Relaxed structures: R-3m KLaO2(0001) on Pna21 MgSiN2(100)

8 cells of KLaO2(0001) on 3 of MgSiN2(100), with [1-100] along [010]; the film is strained by +0.7% and +0.5% in the plane and −0.4% along its normal. The learned potential PET-MAD placed the film on the substrate, for up to three pairs of terminations. DFT then relaxed up to 6 Å on each side of the interface, with the rest of the substrate held and the rest of the film rigid, and the same atoms of each slab alone.

The interface (24 K, 24 La, 42 Mg, 84 N, 48 O and 42 Si atoms), relaxed in r2SCAN+rVV10:
264
Lattice="0 6.4453 0 -14.9217 0 0 0 0 50.4" pbc="T T F"
N -14.527 5.487 6.627
N -9.553 5.487 6.627
N -4.579 5.487 6.627
Mg -12.517 5.611 6.674
Mg -7.543 5.611 6.674
Mg -2.569 5.611 6.674
N -14.227 2.598 6.974
N -9.253 2.598 6.974
N -4.279 2.598 6.974
Si -12.61 2.469 7.189
Si -7.636 2.469 7.189
Si -2.662 2.469 7.189
N -11.725 3.856 7.418
N -6.752 3.856 7.418
N -1.778 3.856 7.418
Mg -9.952 0.757 7.525
Mg -4.978 0.757 7.525
Mg -0.004 0.757 7.525
Si -9.965 4.114 7.48
Si -4.991 4.114 7.48
Si -0.017 4.114 7.48
N -12.037 0.973 7.724
N -7.063 0.973 7.724
N -2.089 0.973 7.724
N -14.557 4.202 9.247
N -9.584 4.202 9.247
N -4.61 4.202 9.247
Mg -12.436 4.057 9.424
Mg -7.463 4.057 9.424
Mg -2.489 4.057 9.424
N -14.226 0.611 9.54
N -9.252 0.611 9.54
N -4.278 0.611 9.54
Si -12.513 0.785 9.453
Si -7.539 0.785 9.453
Si -2.565 0.785 9.453
N -11.729 5.838 10.068
N -6.755 5.838 10.068
N -1.781 5.838 10.068
Mg -9.95 2.423 10.226
Mg -4.976 2.423 10.226
Mg -0.002 2.423 10.226
Si -9.998 5.625 10.162
Si -5.024 5.625 10.162
Si -0.05 5.625 10.162
N -12.056 2.216 10.358
N -7.082 2.216 10.358
N -2.108 2.216 10.358
N -14.539 5.444 11.854
N -9.565 5.444 11.854
N -4.591 5.444 11.854
Mg -12.437 5.654 11.986
Mg -7.463 5.654 11.986
Mg -2.489 5.654 11.986
Si -12.499 2.414 12.057
Si -7.525 2.414 12.057
Si -2.551 2.414 12.057
N -14.228 2.606 12.17
N -9.254 2.606 12.17
N -4.28 2.606 12.17
N -11.741 3.839 12.684
N -6.767 3.839 12.684
N -1.793 3.839 12.684
Si -10.012 4.031 12.797
Si -5.038 4.031 12.797
Si -0.065 4.031 12.797
Mg -9.95 0.792 12.868
Mg -4.976 0.792 12.868
Mg -0.003 0.792 12.868
N -12.052 1.001 13
N -7.078 1.001 13
N -2.104 1.001 13
N -14.539 4.224 14.484
N -9.565 4.224 14.484
N -4.591 4.224 14.484
Mg -12.437 4.014 14.616
Mg -7.463 4.014 14.616
Mg -2.489 4.014 14.616
Si -12.499 0.809 14.688
Si -7.525 0.809 14.688
Si -2.551 0.809 14.688
N -14.228 0.616 14.8
N -9.254 0.616 14.8
N -4.28 0.616 14.8
N -11.741 5.829 15.314
N -6.767 5.829 15.314
N -1.793 5.829 15.314
Si -10.012 5.637 15.427
Si -5.038 5.637 15.427
Si -0.065 5.637 15.427
Mg -9.95 2.431 15.499
Mg -4.976 2.431 15.499
Mg -0.003 2.431 15.499
N -12.052 2.221 15.63
N -7.078 2.221 15.63
N -2.104 2.221 15.63
N -14.539 5.444 17.115
N -9.565 5.444 17.115
N -4.591 5.444 17.115
Mg -12.437 5.654 17.247
Mg -7.463 5.654 17.247
Mg -2.489 5.654 17.247
Si -12.499 2.414 17.318
Si -7.525 2.414 17.318
Si -2.551 2.414 17.318
N -14.228 2.606 17.431
N -9.254 2.606 17.431
N -4.28 2.606 17.431
N -11.741 3.839 17.945
N -6.767 3.839 17.945
N -1.793 3.839 17.945
Mg -9.95 0.792 18.129
Mg -4.976 0.792 18.129
Mg -0.003 0.792 18.129
Si -10.012 4.031 18.058
Si -5.038 4.031 18.058
Si -0.065 4.031 18.058
N -12.052 1.001 18.261
N -7.078 1.001 18.261
N -2.104 1.001 18.261
N -14.546 4.221 19.763
N -9.576 4.221 19.762
N -4.6 4.221 19.76
Mg -12.435 4.029 19.896
Mg -7.463 4.029 19.895
Mg -2.488 4.026 19.892
N -14.22 0.604 20.05
N -9.246 0.604 20.043
N -4.271 0.605 20.045
Si -12.49 0.816 19.959
Si -7.515 0.816 19.956
Si -2.541 0.813 19.952
N -11.739 5.839 20.594
N -6.765 5.838 20.587
N -1.791 5.835 20.584
Mg -9.955 2.372 20.718
Mg -4.99 2.376 20.717
Mg -0.001 2.378 20.73
Si -10.022 5.658 20.667
Si -5.048 5.656 20.667
Si -0.075 5.654 20.673
N -12.08 2.245 20.871
N -7.107 2.245 20.864
N -2.123 2.241 20.855
N -14.514 5.46 22.398
N -9.524 5.461 22.383
N -4.558 5.461 22.384
Si -12.437 2.324 22.633
Si -7.463 2.326 22.624
Si -2.501 2.322 22.601
Mg -12.431 5.693 22.629
Mg -7.439 5.691 22.619
Mg -2.482 5.68 22.603
N -9.229 2.568 22.733
N -4.259 2.571 22.717
N -14.204 2.568 22.754
Si -10.106 3.971 22.921
Si -5.127 3.973 22.947
Si -0.166 3.969 22.962
N -11.726 3.842 23.146
N -6.751 3.841 23.136
N -1.791 3.832 23.123
Mg -9.994 0.769 23.514
Mg -4.999 0.778 23.512
Mg -0.084 0.777 23.526
N -12.001 0.973 23.506
N -7.021 0.974 23.493
N -2.092 0.964 23.48
K -13.432 2.749 25.907
K -6.423 2.74 25.928
K -2.457 2.747 25.87
K -9.994 2.835 26.012
O -4.388 3.87 27.362
O -0.559 3.868 27.365
O -11.783 3.889 27.507
O -8.134 3.888 27.484
O -13.666 0.868 27.609
O -9.948 0.88 27.603
O -6.226 0.86 27.65
O -2.49 0.86 27.635
La -2.486 5.106 28.533
La -13.678 5.101 28.564
La -9.949 5.111 28.621
La -6.219 5.102 28.564
La -4.351 1.853 28.784
La -0.62 1.853 28.776
La -11.818 1.847 28.862
La -8.081 1.849 28.852
O -4.341 6.078 29.812
O -0.627 6.085 29.81
O -13.685 2.987 29.926
O -6.213 2.997 29.923
O -2.482 3.013 29.886
O -11.819 6.097 29.873
O -8.081 6.094 29.869
O -9.951 2.978 29.959
K -13.679 0.789 31.764
K -9.948 0.789 31.764
K -6.218 0.789 31.764
K -2.487 0.789 31.764
K -11.813 4.012 31.764
K -8.083 4.012 31.764
K -4.353 4.012 31.764
K -0.622 4.012 31.764
O -11.813 1.863 33.649
O -8.083 1.863 33.649
O -4.353 1.863 33.649
O -0.622 1.863 33.649
O -13.679 5.086 33.649
O -9.948 5.086 33.649
O -6.218 5.086 33.649
O -2.487 5.086 33.649
La -13.679 2.938 34.836
La -9.948 2.938 34.836
La -6.218 2.938 34.836
La -2.487 2.938 34.836
La -11.813 6.16 34.836
La -8.083 6.16 34.836
La -4.353 6.16 34.836
La -0.622 6.16 34.836
O -13.679 0.789 36.023
O -9.948 0.789 36.023
O -6.218 0.789 36.023
O -2.487 0.789 36.023
O -11.813 4.011 36.023
O -8.083 4.011 36.023
O -4.353 4.011 36.023
O -0.622 4.011 36.023
K -11.813 1.863 37.907
K -8.083 1.863 37.907
K -4.353 1.863 37.907
K -0.622 1.863 37.907
K -13.679 5.086 37.907
K -9.948 5.086 37.907
K -6.218 5.086 37.907
K -2.487 5.086 37.907
O -13.683 2.882 39.734
O -9.953 2.882 39.734
O -6.222 2.882 39.734
O -2.492 2.882 39.734
O -11.816 6.225 39.809
O -8.085 6.225 39.809
O -4.355 6.225 39.809
O -0.624 6.225 39.809
La -11.82 4.023 40.862
La -8.09 4.023 40.862
La -4.359 4.023 40.862
La -0.629 4.023 40.862
La -13.686 0.775 41.091
La -9.955 0.775 41.091
La -6.225 0.775 41.091
La -2.494 0.775 41.091
O -13.683 5.011 42.035
O -9.952 5.011 42.035
O -6.222 5.011 42.035
O -2.491 5.011 42.035
O -11.817 1.985 42.223
O -8.087 1.985 42.223
O -4.356 1.985 42.223
O -0.626 1.985 42.223
K -13.68 3.112 43.783
K -9.95 3.112 43.783
K -6.219 3.112 43.783
K -2.489 3.112 43.783

The strained slab of R-3m KLaO2(0001) alone (24 K, 24 La and 48 O atoms), relaxed in r2SCAN+rVV10:
96
Lattice="0 6.4453 0 -14.9217 0 0 0 0 32" pbc="T T F"
K -13.686 2.699 7.087
K -9.955 2.699 7.087
K -6.225 2.699 7.087
K -2.494 2.699 7.087
O -11.821 3.807 8.572
O -8.09 3.807 8.572
O -4.36 3.807 8.572
O -0.63 3.807 8.572
O -13.686 0.825 8.8
O -9.956 0.825 8.8
O -6.226 0.825 8.8
O -2.495 0.825 8.8
La -13.687 5.051 9.73
La -9.957 5.051 9.73
La -6.226 5.051 9.73
La -2.496 5.051 9.73
La -11.822 1.801 9.99
La -8.091 1.801 9.99
La -4.361 1.801 9.99
La -0.63 1.801 9.99
O -11.821 6.026 11.001
O -8.091 6.026 11.001
O -4.36 6.026 11.001
O -0.63 6.026 11.001
O -13.687 2.954 11.095
O -9.956 2.954 11.095
O -6.226 2.954 11.095
O -2.495 2.954 11.095
K -13.688 0.739 12.928
K -9.957 0.739 12.928
K -6.227 0.739 12.928
K -2.497 0.739 12.928
K -11.823 3.962 12.928
K -8.092 3.962 12.928
K -4.362 3.962 12.928
K -0.631 3.962 12.928
O -11.823 1.813 14.813
O -8.092 1.813 14.813
O -4.362 1.813 14.813
O -0.631 1.813 14.813
O -13.688 5.036 14.813
O -9.957 5.036 14.813
O -6.227 5.036 14.813
O -2.497 5.036 14.813
La -13.688 2.887 16
La -9.957 2.887 16
La -6.227 2.887 16
La -2.497 2.887 16
La -11.822 6.11 16
La -8.092 6.11 16
La -4.362 6.11 16
La -0.631 6.11 16
O -13.688 0.739 17.187
O -9.957 0.739 17.187
O -6.227 0.739 17.187
O -2.497 0.739 17.187
O -11.823 3.961 17.187
O -8.092 3.961 17.187
O -4.362 3.961 17.187
O -0.631 3.961 17.187
K -11.823 1.813 19.071
K -8.092 1.813 19.071
K -4.362 1.813 19.071
K -0.631 1.813 19.071
K -13.688 5.036 19.071
K -9.957 5.036 19.071
K -6.227 5.036 19.071
K -2.497 5.036 19.071
O -13.692 2.832 20.898
O -9.962 2.832 20.898
O -6.231 2.832 20.898
O -2.501 2.832 20.898
O -11.825 6.175 20.973
O -8.094 6.175 20.973
O -4.364 6.175 20.973
O -0.633 6.175 20.973
La -11.83 3.973 22.026
La -8.099 3.973 22.026
La -4.369 3.973 22.026
La -0.638 3.973 22.026
La -13.695 0.725 22.256
La -9.964 0.725 22.256
La -6.234 0.725 22.256
La -2.504 0.725 22.256
O -13.692 4.961 23.198
O -9.961 4.961 23.198
O -6.231 4.961 23.198
O -2.5 4.961 23.198
O -11.826 1.935 23.387
O -8.096 1.935 23.387
O -4.365 1.935 23.387
O -0.635 1.935 23.387
K -13.689 3.062 24.947
K -9.959 3.062 24.947
K -6.228 3.062 24.947
K -2.498 3.062 24.947
